Relaxed structures: amorphous B55C28H17 at 2.052 g/cm³

A learned potential made each cell by melting and quenching, and DFT then relaxed it at 0 K.

A cell of the glass, at a fixed density (B63C32H19), relaxed in r2SCAN+rVV10:
114
Lattice="9.5743 0 0 0 9.5743 0 0 0 9.5743" pbc="T T T"
B 1.065 0.815 0.193
H 7.796 2.522 0.301
B 6.721 8.558 0.344
B 4.396 0.534 0.471
B 3.91 3.451 0.621
H 3.854 7.728 0.739
C 5.533 5.481 0.837
B 1.648 8.924 0.854
C 0.795 4.593 1.025
B 3.374 8.799 0.969
B 1.192 2.156 1.3
C 4.474 4.721 1.273
B 0.663 7.769 1.308
C 2.726 2.712 1.358
B 8.262 2.712 1.404
B 4.557 2.013 1.452
C 0.108 3.31 1.647
B 0.315 5.798 1.747
C 6.491 7.937 1.735
B 2.076 4.135 1.85
B 5.783 6.574 1.908
B 1.051 0.586 1.984
C 9.372 7.067 2.132
B 3.967 0.375 2.17
H 7.062 0.521 2.219
H 7.468 7.828 2.239
H 5.888 8.605 2.361
B 2.436 9.154 2.391
B 8.084 1.281 2.529
B 2.499 1.487 2.59
H 0.16 3.414 2.747
B 3.881 5.231 2.693
C 9.358 0.517 2.844
B 5.575 2.365 2.781
B 7.299 2.679 2.946
C 2.446 4.754 3.214
C 5.017 6.261 3.247
B 6.67 1.157 3.341
B 5.075 3.733 3.526
B 9.507 6.431 3.544
H 7.434 6.111 3.572
H 7.811 3.476 3.673
B 4.023 0.691 3.802
B 2.42 8.451 3.95
B 1.195 5.421 4.055
C 9.358 9.477 4.056
B 2.839 1.983 4.19
B 5.647 5.123 4.154
B 3.383 3.802 4.258
B 4.561 2.348 4.404
C 8.157 6.364 4.354
C 6.732 0.195 4.574
B 4.803 6.87 4.62
B 1.495 7.129 4.769
B 1.009 8.868 4.763
B 8.142 9.247 4.928
B 2.393 0.367 5.022
B 5.57 8.829 5.014
B 3.23 7.392 5.091
B 3.859 9.058 5.178
B 9.461 4.431 5.366
B 7.635 7.341 5.435
C 8.031 5.259 5.452
C 6.548 4.789 5.593
C 6.063 7.394 5.647
C 5.325 2.259 5.843
B 1.091 5.641 5.844
B 6.362 1.033 5.872
B 3.08 4.459 5.85
B 2.296 1.697 6.024
B 5.496 5.898 5.957
B 3.786 6.04 5.998
C 0.01 3.202 6.346
B 6.264 3.439 6.314
B 0.538 8.281 6.282
C 8.529 8.322 6.252
C 3.28 0.375 6.482
B 2.247 7.006 6.501
H 5.673 7.759 6.619
B 4.041 1.794 6.689
B 9.016 5.473 6.713
C 1.321 2.593 6.819
B 2.917 3.119 6.761
C 2.313 5.433 6.855
C 6.76 0.395 7.171
C 8.544 2.74 7.154
C 1.592 8.085 7.438
B 7.757 8.815 7.477
C 7.22 3.316 7.633
B 2.552 9.259 7.677
H 8.849 1.898 7.774
B 1.883 3.184 8.165
C 2.019 4.945 8.27
C 8.872 5.322 8.289
C 6.307 0.879 8.37
B 3.524 2.72 8.365
B 7.434 4.68 8.417
H 5.295 5.059 8.358
H 1.183 7.654 8.357
B 6.373 2.408 8.584
H 5.211 8.7 8.632
H 8.783 6.334 8.701
H 6.276 6.482 8.708
H 2.861 5.166 8.934
H 0.13 0.809 9.049
B 0.677 4.885 8.998
C 6.103 5.434 9.005
C 7.962 8.485 8.999
B 2.663 0.253 9.244
B 4.887 2.455 9.262
H 8.708 7.746 9.26
C 5.626 9.518 9.264
H 8.402 9.432 9.374
B 2.227 2.042 9.47

A cell of the glass, at a fixed density (B61C31H19), relaxed in r2SCAN+rVV10:
111
Lattice="9.4742 0 0 0 9.4742 0 0 0 9.4742" pbc="T T T"
B 1.982 1.061 0.126
C 5.828 1.498 0.075
B 0.31 6.302 0.348
B 4.887 8.468 0.371
B 0.781 9.272 0.406
B 4.521 4.033 0.46
C 7.631 8.383 0.473
H 8.584 2.013 0.576
B 6.253 4.577 0.602
C 3.498 7.869 0.649
H 2.394 5.948 0.83
B 9.088 7.873 0.88
B 3.59 6.354 1.129
B 2.381 2.087 1.435
B 1.421 5.313 1.441
B 5.925 0.839 1.459
C 3.457 3.458 1.506
B 6.435 7.994 1.524
C 7.164 9.374 1.612
C 2.076 3.846 1.679
H 8.864 3.367 1.771
C 0.176 9.016 1.911
B 6.804 5.196 2.083
B 0.09 6.41 2.061
B 3.635 7.838 2.21
B 8.393 0.389 2.358
C 4.809 1.061 2.496
B 3.822 2.225 2.476
C 6.624 6.838 2.475
B 1.309 2.805 2.61
C 9.246 2.783 2.618
C 4.021 6.35 2.671
H 7.259 2.159 2.807
B 5.465 6.008 3.041
B 7.948 6.365 3.009
B 1.042 8.373 3.028
C 8.258 1.783 3.134
B 1.327 5.89 3.171
B 4.447 9.176 3.154
C 2.467 1.934 3.305
H 9.182 3.773 3.377
B 2.658 8.536 3.521
C 6.162 4.78 3.694
C 7.551 5.041 3.739
B 2.945 6.242 3.815
B 0.05 6.922 3.781
H 5.73 3.834 4.015
B 2.719 0.653 4.179
C 5.273 8.471 4.203
B 2.323 3.227 4.27
C 8.672 4.355 4.36
B 2.055 4.882 4.468
B 0.374 5.354 4.573
B 7.914 1.953 4.68
H 0.465 0.989 4.796
C 2.787 7.477 4.936
B 0.718 8.229 4.89
B 3.833 8.65 5.117
H 6.542 0.3 5.185
C 8.509 3.249 5.305
H 2.216 2.723 5.373
C 5.395 7.985 5.367
C 0.294 0.176 5.506
C 3.4 0.571 5.623
B 2.939 5.937 5.615
H 7.583 7.437 5.552
C 7.145 1.087 5.663
H 4.203 1.321 5.686
H 0.011 2.969 5.72
B 0.04 6.73 5.668
B 1.276 5.491 6.044
B 8.331 0.11 6.137
H 7.917 3.582 6.156
H 6.725 5.314 6.213
B 1.712 7.251 6.158
C 8.123 7.148 6.48
C 3.929 5.312 6.692
B 5.457 7.599 6.793
B 6.372 1.652 6.899
B 0.999 0.422 6.996
B 2.672 0.41 6.975
H 6.439 3.929 7.094
B 6.959 6.152 7.053
C 3.593 4.072 7.203
B 2.181 3.342 7.316
C 1.105 4.489 7.26
C 8.263 8.497 7.287
H 0.069 4.197 7.423
B 5.134 6.043 7.416
C 6.07 3.015 7.548
B 1.7 8.282 7.534
B 1.949 1.723 7.901
H 1.376 5.087 8.148
B 0.12 8.859 8.068
B 6.196 0.607 8.189
B 4.626 3.549 8.18
B 5.527 8.552 8.152
B 7.248 8.709 8.419
B 3.253 0.598 8.537
B 0.392 1.097 8.607
B 7.116 2.001 8.562
B 6.366 5.894 8.716
H 8.954 3.148 8.808
C 4.762 0.398 8.98
C 8.643 2.108 8.961
B 0.996 7.728 9.045
H 8.91 5.743 9.224
B 5.818 3.041 9.287
B 2.394 8.651 9.338
B 4.928 5.597 9.37
B 6.314 7.506 9.383

A cell of the glass, at a fixed density (B61C31H19), relaxed in r2SCAN+rVV10:
111
Lattice="9.4742 0 0 0 9.4742 0 0 0 9.4742" pbc="T T T"
C 4.332 3.205 0.044
B 6.81 4.777 0.061
B 8.113 9.378 0.052
B 2.791 3.526 0.223
B 5.095 7.566 0.334
B 3.36 7.354 0.4
B 0.69 4.786 0.587
C 2.196 4.928 0.692
B 4.193 8.922 0.692
B 4.546 6.002 0.755
C 7.654 5.468 1.237
B 7.112 3.869 1.531
C 9.183 5.526 1.466
B 2.981 6.015 1.513
C 1.077 8.027 1.535
B 4.751 2.846 1.599
C 7.986 9.104 1.564
B 5.621 6.807 1.787
C 2.563 7.733 1.792
B 5.301 8.528 1.93
H 8.34 3.385 2.009
H 8.388 1.872 2.109
C 7.064 6.494 2.098
H 2.339 2.461 2.155
B 0.304 6.769 2.263
C 5.985 3.252 2.377
B 9.377 8.843 2.374
B 8.403 4.572 2.458
B 4.347 5.702 2.509
B 7.852 7.801 2.48
B 8.192 0.826 2.582
B 3.458 2.411 2.609
B 3.714 8.672 2.618
B 6.742 9.165 2.554
B 4.543 4.047 3.116
B 3.116 6.849 3.078
B 4.829 7.335 3.242
C 3.435 0.512 3.4
H 0.979 2.216 3.52
H 2.382 0.668 3.61
B 7 6.122 3.611
C 0.597 6.728 3.849
B 6.261 2.89 3.857
B 9.172 0.429 4.038
B 4.387 1.476 4.037
C 7.983 4.942 3.978
B 9.027 8.021 3.964
B 7.143 0.501 4.074
C 3.759 3.066 4.085
B 7.146 8.18 4.093
C 2.072 6.711 4.176
C 0.824 1.553 4.382
C 5.974 7.112 4.377
C 5.941 1.506 4.482
B 9.374 5.467 4.507
C 7.321 3.814 4.782
H 7.987 2.937 4.921
H 1.523 4.207 4.859
B 8.187 9.011 5.139
H 4.603 5.567 5.343
B 2.903 2.963 5.35
C 2.551 6.833 5.448
C 1.673 1.852 5.452
C 0.727 4.614 5.51
H 5.89 1.604 5.585
H 1.56 8.677 5.578
B 5.603 6.431 5.697
H 8.508 6.387 5.809
H 0.213 3.792 6.005
C 6.715 4.097 6.063
B 3.81 6.17 6.164
C 1.805 7.845 6.248
H 1.238 5.221 6.261
H 4.42 0.228 6.443
C 6.653 5.495 6.547
B 3.51 3.923 6.647
H 0.846 7.455 6.605
B 1.293 1.182 6.732
C 8.028 6.114 6.755
B 8.198 9.196 6.804
B 6.039 3.163 7.154
H 8.7 5.403 7.244
B 4.532 7.38 7.189
B 9.393 0.679 7.521
H 6.196 5.477 7.527
B 8.106 7.448 7.476
B 2.747 8.112 7.453
B 4.216 9.085 7.452
B 3.73 5.205 7.716
H 1.986 3.261 7.887
B 4.61 3.774 7.941
B 7.499 0.898 8.086
B 2.829 0.302 8.204
B 5.662 8.038 8.246
B 7.19 8.697 8.159
C 6.479 2.137 8.264
B 9.071 8.376 8.345
B 1.469 1.259 8.518
H 7.581 4.421 8.607
C 2.265 7.29 8.714
C 1.65 2.797 8.85
B 2.582 5.776 8.817
C 4.211 0.494 8.913
B 5.012 1.866 8.913
B 8.878 1.315 9.079
B 0.425 0.042 9.195
B 7.33 3.216 9.207
B 5.096 4.741 9.231
C 8.788 2.763 9.3
C 0.421 3.511 9.25
B 1.063 7.927 9.42

A cell of the glass, at a fixed density (B61C31H19), relaxed in r2SCAN+rVV10:
111
Lattice="9.4742 0 0 0 9.4742 0 0 0 9.4742" pbc="T T T"
B 6.006 4.58 0.13
B 8.062 4.573 0.288
B 1.046 5.353 0.292
B 2.136 2.728 0.481
C 0.59 2.934 0.483
C 5.142 3.319 0.455
H 2.129 0.533 0.646
C 2.872 1.336 0.582
C 5.559 0.807 0.772
C 0.049 4.341 0.974
C 9.289 1.728 1.078
B 3.936 3.998 1.139
C 6.774 5.198 1.243
H 0.6 1.008 1.324
H 0.098 7.406 1.269
C 8.934 8.301 1.344
H 4.9 8.246 1.448
B 5.492 2.183 1.477
B 4.088 1.112 1.579
C 5.159 9.263 1.741
H 0.07 9.026 1.869
B 7.284 6.299 1.961
H 3.047 6.6 2.143
B 7.731 7.807 2.236
B 9.395 3.885 2.517
B 8.901 2.228 2.596
C 3.77 4.427 2.634
C 4.795 1.965 2.838
B 6.728 4.824 2.861
B 3.158 5.804 3.029
H 1.926 0.348 3.11
B 4.808 0.474 3.14
B 7.847 3.61 3.216
B 5.107 4.738 3.501
B 4.278 3.182 3.659
B 0.991 3.294 3.707
B 7.742 6.417 3.691
H 6.785 1.263 3.839
B 2.531 4.013 3.777
B 7.256 8.197 3.764
B 1.144 0.031 3.956
B 7.791 2.018 3.985
B 9.164 1.065 4.135
B 9.134 4.425 4.106
C 9.172 5.956 4.105
B 8.899 8.834 4.151
C 0.857 6.708 4.324
B 2.276 5.956 4.437
C 0.687 8.126 4.368
H 3.881 8.488 4.52
B 7.55 0.201 4.589
B 6.22 5.459 4.558
C 4.579 9.341 4.565
B 6.493 7.079 4.868
B 6.018 8.779 4.887
B 0.944 1.837 4.971
B 7.877 3.491 4.988
B 5.145 3.985 5.124
B 3.563 3.017 5.249
H 4.129 6.143 5.268
B 0.21 3.442 5.406
B 8.641 2.046 5.617
C 6.625 4.256 5.663
B 2.221 4.82 5.673
B 4.207 0.827 5.797
B 2.485 1.697 5.815
C 3.301 5.942 5.944
B 6.997 9.432 6.215
C 6.253 7.877 6.282
B 3.829 4.364 6.379
H 8.48 7.728 6.423
C 1.047 4.249 6.502
H 1.385 8.346 6.512
B 2.397 3.297 6.684
B 5.889 1.14 6.868
B 7.643 1.491 6.94
B 2.948 0.388 6.998
B 3.386 7.087 7.032
C 7.612 8.133 6.951
B 6.755 4.566 7.232
B 4.946 7.946 7.248
C 2.267 8.416 7.161
B 4.613 0.136 7.441
H 4.46 4.535 7.428
B 2.188 1.82 7.5
B 0.288 5.056 7.601
B 6.135 2.607 7.704
H 1.112 1.676 7.947
B 3.553 3.436 8.015
C 8.258 4.894 8.048
H 9.366 7.03 8.044
C 5.913 5.531 8.299
B 4.691 6.552 8.298
B 2.086 7.372 8.27
C 8.053 1.851 8.404
B 7.333 6.204 8.401
C 0.772 6.475 8.375
C 7.621 7.865 8.445
B 7.598 3.399 8.452
H 5.181 7.754 8.528
B 3.548 1.319 8.575
C 4.836 2.634 8.595
B 5.275 1.05 8.711
C 3.224 6.497 8.825
H 6.655 8.243 8.834
H 0.424 2.935 8.871
C 2.932 4.009 9.349
C 8.487 1.017 9.429
C 2.538 5.369 9.443
H 0.389 6.633 9.464
B 8.422 8.884 9.452

A cell of the glass, at a fixed density (B63C32H19), relaxed in r2SCAN+rVV10:
114
Lattice="9.5743 0 0 0 9.5743 0 0 0 9.5743" pbc="T T T"
C 7.569 4.321 0.028
C 7.735 8.965 0.035
C 6.12 4.418 0.225
H 5.343 1.703 0.409
B 0.523 0.09 0.482
B 3.282 1.056 0.634
C 4.367 2.191 0.587
C 7.121 7.832 0.57
H 3.475 6.003 0.916
C 8.601 0.115 1.01
H 7.261 2.094 1.111
B 0.482 3.468 1.075
B 8.634 4.43 1.215
B 4.049 9.123 1.316
B 1.627 0.881 1.497
B 8.136 1.477 1.649
C 5.531 4.443 1.644
B 1.56 8.663 1.607
B 4.615 3.205 1.738
B 7.406 7.589 2.073
B 2.852 0.087 2.327
B 0.75 2.151 2.403
B 8.585 8.773 2.351
B 5.339 8.894 2.381
B 5.811 7.252 2.488
B 1.813 3.376 2.635
B 8.126 4.982 2.703
B 5.134 5.739 2.671
H 3.088 6.664 2.707
H 0.449 6.754 2.909
B 2.348 1.73 3.007
C 8.78 2.104 2.955
B 6.483 4.429 3.034
B 0.576 8.126 2.977
B 3.635 2.917 3.094
C 5.996 0.519 3.193
B 3.007 4.447 3.213
C 3.591 5.813 3.18
B 7.003 6.244 3.271
B 8.017 3.429 3.455
B 7.249 9.121 3.461
B 5.627 1.995 3.689
B 3.049 0.45 4.033
B 1.397 4.478 3.999
B 9.04 9.139 3.991
B 0.723 6.219 4.072
B 9.303 1.345 4.205
C 6.542 3.234 4.224
B 9.222 4.67 4.259
B 4.825 0.519 4.399
B 2.438 5.699 4.418
B 3.884 1.956 4.516
C 7.536 6.818 4.701
B 0.987 8.59 4.702
C 7.648 8.383 4.831
B 8.929 6.169 5.154
C 2.201 9.4 5.217
B 0.599 3.591 5.348
B 1.986 1.467 5.448
H 4.786 6.501 5.396
C 0.466 2 5.47
H 6.823 6.505 5.483
B 0.684 7.179 5.681
B 9.079 8.619 5.728
C 5.215 9.346 5.732
B 6.818 3.178 5.787
H 4.385 4.094 5.809
B 2.235 4.503 5.818
B 2.619 6.384 5.933
C 3.324 2.241 6.043
B 6.567 8.662 5.964
B 8.992 4.724 6.054
C 4.059 6.924 6.095
B 4.011 8.446 6.077
C 3.521 3.738 6.407
B 5.161 1.074 6.65
B 2.689 9.408 6.746
C 6.457 1.966 6.823
C 7.611 4.318 6.784
C 0.868 4.433 6.766
B 9.347 1.563 6.9
H 7.044 5.249 6.912
C 1.518 6.962 6.977
C 3.66 1.227 7.147
H 4.386 6.712 7.128
B 9.054 9.48 7.203
B 7.718 1.126 7.424
C 6.855 8.2 7.421
H 0.954 3.58 7.468
B 1.71 5.575 7.529
H 7.438 7.268 7.486
B 6.494 3.262 7.759
B 1.913 8.197 7.818
B 3.935 4.31 7.92
H 5.91 8.028 7.943
C 7.692 9.266 8.164
B 0.971 0.058 8.274
B 9.141 2.774 8.275
C 7.947 3.762 8.28
B 2.917 0.805 8.403
C 5.423 4.106 8.558
C 2.835 5.228 8.601
H 4.754 9.174 8.848
H 4.209 2.765 9.231
H 4.544 6.447 9.23
B 1.55 1.392 9.341
H 2.374 4.489 9.295
C 3.785 9.204 9.342
C 0.65 2.663 9.385
H 0.396 7.208 9.439
C 3.472 6.376 9.466
H 6.53 7.158 9.537
B 2.882 7.848 9.486
B 1.173 8.119 9.472

A cell of the glass, at a fixed density (B62C32H20), relaxed in r2SCAN+rVV10:
114
Lattice="9.5453 0 0 0 9.5453 0 0 0 9.5453" pbc="T T T"
B 9.275 1.071 0.061
B 9.467 4.701 0.103
B 0.886 6.261 0.22
C 7.936 0.225 0.349
C 7.975 5.301 0.502
B 4.856 5.37 0.488
B 1.485 0.692 0.575
B 6.493 0.901 0.568
B 3.221 3.197 0.596
B 1.121 3.54 0.693
B 8.01 6.888 0.841
C 6.396 2.453 1.087
C 5.203 0.228 1.245
B 0.658 1.971 1.198
B 2.321 6.071 1.373
B 5.319 8.328 1.423
H 7.934 9.351 1.358
B 0.794 5.044 1.575
B 8.306 4.246 1.672
B 2.361 4.256 1.714
B 5.45 1.494 1.985
C 7.317 3.06 2.007
C 4.781 5.647 2.072
C 7.92 7.438 2.316
H 0.642 8.821 2.326
B 1.903 1.461 2.395
H 7.345 8.359 2.434
H 0.545 1.981 2.455
B 3.057 2.717 2.543
B 3.296 5.395 2.613
B 4.708 7.391 2.703
H 8.901 7.59 2.742
B 2.888 7.039 2.787
C 9.374 4.729 2.939
C 5.739 5.965 3.106
B 7.264 6.276 3.057
B 4.62 2.714 3.299
C 5.855 1.686 3.416
C 7.111 2.56 3.411
C 1.02 8.813 3.352
C 1.894 0.468 3.534
H 8.025 1.933 3.525
B 2.19 4.062 3.492
H 0.847 6.686 3.496
C 1.604 7.45 3.64
C 8.335 5.477 3.83
C 0.684 4.05 3.884
H 0.147 8.935 4.014
H 5.723 0.93 4.194
B 3.895 7.758 4.328
B 3.232 3.043 4.375
C 4.667 3.74 4.415
B 3.428 4.863 4.44
B 5.418 6.985 4.415
H 7.923 4.735 4.517
H 8.86 6.171 4.502
H 9.277 1.028 4.593
B 5.138 5.229 4.614
C 2.61 0.605 4.721
H 7.266 8.31 4.707
B 7.045 3.29 4.867
B 2.35 7.371 5.026
C 6.631 7.57 5.204
B 0.321 3.44 5.345
C 2.861 1.913 5.381
C 5.755 3.966 5.449
B 3.953 6.34 5.395
B 3.144 8.886 5.406
B 9.451 1.711 5.54
B 8.258 2.928 5.909
H 3.663 1.806 6.125
B 1.494 2.31 6.123
H 1.722 6.978 6.175
H 6.407 0.449 6.49
C 6.856 7.365 6.537
H 8.633 5.409 6.638
B 9.039 4.288 6.705
B 2.085 8.174 6.725
B 1.184 3.909 6.833
H 1.953 4.808 6.795
C 4.293 6.889 6.887
B 3.855 8.496 6.932
B 0.574 1.102 7.037
B 8.346 1.5 6.952
C 7.285 0.34 7.136
B 5.556 3.951 7.057
B 7.798 8.41 7.254
B 5.752 6.741 7.402
H 3.33 3.907 7.502
C 1.082 9.189 7.534
B 8.097 3.129 7.649
B 1.333 2.471 7.882
C 4.245 4.312 7.915
B 9.383 8.154 7.912
B 3.13 7.47 8.042
C 6.696 3.68 8.127
B 0.125 3.687 8.245
B 4.212 5.876 8.174
C 9.277 1.973 8.253
C 3.82 9.078 8.404
B 6.846 9.368 8.614
B 2.44 0.146 8.823
H 1.607 5.795 8.758
C 5.783 6.22 8.919
B 6.86 5.028 8.995
B 0.82 9.031 9.207
B 2.208 2.112 9.313
B 2.698 6.453 9.325
C 0.045 7.578 9.34
B 7.971 8.207 9.259
B 5.153 9.187 9.28
B 5.876 3.221 9.376
C 4.463 3.898 9.432
B 6.231 7.654 9.505
